Relaxed structures: Cs2PoCl2Br4

In Cs2PoCl2Br4, one Po atom in 4 was replaced by Sb, Te or Bi. All runs used one cell of 36 atoms, in which the atoms and the lattice relaxed.

Cs2PoCl2Br4 (I4/mmm), relaxed in r2SCAN+D4:
{"group": "I4/mmm", "cell": {"a": 7.722, "c": 10.881}, "sites": [["Br", "8h", 0.2465, 0.2465, 0.5], ["Cl", "4e", 0, 0, 0.2404], ["Cs", "4d", 0, 0.5, 0.25], ["Po", "2a", 0, 0, 0]]}

Sb substituting for Po in Cs2PoCl2Br4 (I4/mmm), 1 in 4, spin-polarized, relaxed in HSE06:
{"group": "I4/mmm", "cell": {"a": 11.134, "c": 22.348}, "sites": [["Br", "8i", 0, 0.2407, 0], ["Br", "8j", 0, 0.2481, 0.5], ["Br", "16n", 0, 0.2521, 0.2499], ["Cl", "4e", 0, 0, 0.1131], ["Cl", "4e", 0, 0, 0.3835], ["Cl", "8g", 0, 0.5, 0.1334], ["Cs", "16m", 0.249, 0.249, 0.1247], ["Po", "2b", 0, 0, 0.5], ["Po", "4d", 0, 0.5, 0.25], ["Sb", "2a", 0, 0, 0]]}

Sb substituting for Po in Cs2PoCl2Br4 (I4/mmm), 1 in 4, spin-polarized, relaxed in PBEsol:
{"group": "I4/mmm", "cell": {"a": 10.79, "c": 21.667}, "sites": [["Br", "8i", 0, 0.2485, 0], ["Br", "8j", 0, 0.2562, 0.5], ["Br", "16n", 0, 0.2444, 0.2499], ["Cl", "4e", 0, 0, 0.1169], ["Cl", "4e", 0, 0, 0.3797], ["Cl", "8g", 0, 0.5, 0.1294], ["Cs", "16m", 0.249, 0.249, 0.1247], ["Po", "2b", 0, 0, 0.5], ["Po", "4d", 0, 0.5, 0.25], ["Sb", "2a", 0, 0, 0]]}

Sb substituting for Po in Cs2PoCl2Br4 (I4/mmm), 1 in 4, spin-polarized, relaxed in r2SCAN:
{"group": "I4/mmm", "cell": {"a": 10.973, "c": 21.954}, "sites": [["Br", "8i", 0, 0.2454, 0], ["Br", "8j", 0, 0.2533, 0.5], ["Br", "16n", 0, 0.2475, 0.2499], ["Cl", "4e", 0, 0, 0.1157], ["Cl", "4e", 0, 0, 0.3809], ["Cl", "8g", 0, 0.5, 0.1307], ["Cs", "16m", 0.249, 0.249, 0.1247], ["Po", "2b", 0, 0, 0.5], ["Po", "4d", 0, 0.5, 0.25], ["Sb", "2a", 0, 0, 0]]}

Sb substituting for Po in Cs2PoCl2Br4 (I4/mmm), 1 in 4, spin-polarized, relaxed in r2SCAN+D4:
{"group": "I4/mmm", "cell": {"a": 10.876, "c": 21.761}, "sites": [["Br", "8i", 0, 0.2472, 0], ["Br", "8j", 0, 0.2547, 0.5], ["Br", "16n", 0, 0.2456, 0.2499], ["Cl", "4e", 0, 0, 0.1167], ["Cl", "4e", 0, 0, 0.3799], ["Cl", "8g", 0, 0.5, 0.1297], ["Cs", "16m", 0.249, 0.249, 0.1247], ["Po", "2b", 0, 0, 0.5], ["Po", "4d", 0, 0.5, 0.25], ["Sb", "2a", 0, 0, 0]]}

Te substituting for Po in Cs2PoCl2Br4 (I4/mmm), 1 in 4, relaxed in HSE06:
{"group": "I4/mmm", "cell": {"a": 11.157, "c": 22.305}, "sites": [["Br", "8i", 0, 0.2427, 0], ["Br", "8j", 0, 0.2479, 0.5], ["Br", "16n", 0, 0.2528, 0.25], ["Cl", "4e", 0, 0, 0.1141], ["Cl", "4e", 0, 0, 0.383], ["Cl", "8g", 0, 0.5, 0.1332], ["Cs", "16m", 0.2493, 0.2493, 0.1247], ["Po", "2b", 0, 0, 0.5], ["Po", "4d", 0, 0.5, 0.25], ["Te", "2a", 0, 0, 0]]}

Te substituting for Po in Cs2PoCl2Br4 (I4/mmm), 1 in 4, relaxed in PBEsol:
{"group": "I4/mmm", "cell": {"a": 10.812, "c": 21.645}, "sites": [["Br", "8i", 0, 0.2504, 0], ["Br", "8j", 0, 0.2556, 0.5], ["Br", "16n", 0, 0.2449, 0.2499], ["Cl", "4e", 0, 0, 0.1177], ["Cl", "4e", 0, 0, 0.3795], ["Cl", "8g", 0, 0.5, 0.1295], ["Cs", "16m", 0.2494, 0.2494, 0.1247], ["Po", "2b", 0, 0, 0.5], ["Po", "4d", 0, 0.5, 0.25], ["Te", "2a", 0, 0, 0]]}

Te substituting for Po in Cs2PoCl2Br4 (I4/mmm), 1 in 4, relaxed in r2SCAN:
{"group": "I4/mmm", "cell": {"a": 10.994, "c": 21.936}, "sites": [["Br", "8i", 0, 0.2477, 0], ["Br", "8j", 0, 0.2522, 0.5], ["Br", "16n", 0, 0.2477, 0.2499], ["Cl", "4e", 0, 0, 0.1167], ["Cl", "4e", 0, 0, 0.3809], ["Cl", "8g", 0, 0.5, 0.1306], ["Cs", "16m", 0.2494, 0.2494, 0.1247], ["Po", "2b", 0, 0, 0.5], ["Po", "4d", 0, 0.5, 0.25], ["Te", "2a", 0, 0, 0]]}

Te substituting for Po in Cs2PoCl2Br4 (I4/mmm), 1 in 4, relaxed in r2SCAN+D4:
{"group": "I4/mmm", "cell": {"a": 10.898, "c": 21.733}, "sites": [["Br", "8i", 0, 0.2495, 0], ["Br", "8j", 0, 0.2542, 0.5], ["Br", "16n", 0, 0.246, 0.2499], ["Cl", "4e", 0, 0, 0.1177], ["Cl", "4e", 0, 0, 0.3797], ["Cl", "8g", 0, 0.5, 0.1296], ["Cs", "16m", 0.2494, 0.2494, 0.1247], ["Po", "2b", 0, 0, 0.5], ["Po", "4d", 0, 0.5, 0.25], ["Te", "2a", 0, 0, 0]]}

Bi substituting for Po in Cs2PoCl2Br4 (I4/mmm), 1 in 4, spin-polarized, relaxed in HSE06:
{"group": "I4/mmm", "cell": {"a": 11.142, "c": 22.437}, "sites": [["Bi", "2a", 0, 0, 0], ["Br", "8i", 0, 0.2474, 0], ["Br", "8j", 0, 0.2479, 0.5], ["Br", "16n", 0, 0.2522, 0.2501], ["Cl", "4e", 0, 0, 0.1166], ["Cl", "4e", 0, 0, 0.3839], ["Cl", "8g", 0, 0.5, 0.1338], ["Cs", "16m", 0.2492, 0.2492, 0.1252], ["Po", "2b", 0, 0, 0.5], ["Po", "4d", 0, 0.5, 0.25]]}

Bi substituting for Po in Cs2PoCl2Br4 (I4/mmm), 1 in 4, spin-polarized, relaxed in PBEsol:
{"group": "I4/mmm", "cell": {"a": 10.766, "c": 21.78}, "sites": [["Bi", "2a", 0, 0, 0], ["Br", "8i", 0, 0.2567, 0], ["Br", "8j", 0, 0.2561, 0.5], ["Br", "16n", 0, 0.2438, 0.2502], ["Cl", "4e", 0, 0, 0.1206], ["Cl", "4e", 0, 0, 0.3803], ["Cl", "8g", 0, 0.5, 0.1301], ["Cs", "16m", 0.2483, 0.2483, 0.1251], ["Po", "2b", 0, 0, 0.5], ["Po", "4d", 0, 0.5, 0.25]]}

Bi substituting for Po in Cs2PoCl2Br4 (I4/mmm), 1 in 4, spin-polarized, relaxed in r2SCAN:
{"group": "I4/mmm", "cell": {"a": 10.973, "c": 22.055}, "sites": [["Bi", "2a", 0, 0, 0], ["Br", "8i", 0, 0.2519, 0], ["Br", "8j", 0, 0.2523, 0.5], ["Br", "16n", 0, 0.247, 0.2502], ["Cl", "4e", 0, 0, 0.1195], ["Cl", "4e", 0, 0, 0.3813], ["Cl", "8g", 0, 0.5, 0.1313], ["Cs", "16m", 0.2488, 0.2488, 0.1251], ["Po", "2b", 0, 0, 0.5], ["Po", "4d", 0, 0.5, 0.25]]}

Bi substituting for Po in Cs2PoCl2Br4 (I4/mmm), 1 in 4, spin-polarized, relaxed in r2SCAN+D4:
{"group": "I4/mmm", "cell": {"a": 10.893, "c": 21.814}, "sites": [["Bi", "2a", 0, 0, 0], ["Br", "8i", 0, 0.2541, 0], ["Br", "8j", 0, 0.2542, 0.5], ["Br", "16n", 0, 0.246, 0.2501], ["Cl", "4e", 0, 0, 0.1205], ["Cl", "4e", 0, 0, 0.3802], ["Cl", "8g", 0, 0.5, 0.13], ["Cs", "16m", 0.2491, 0.2491, 0.1251], ["Po", "2b", 0, 0, 0.5], ["Po", "4d", 0, 0.5, 0.25]]}
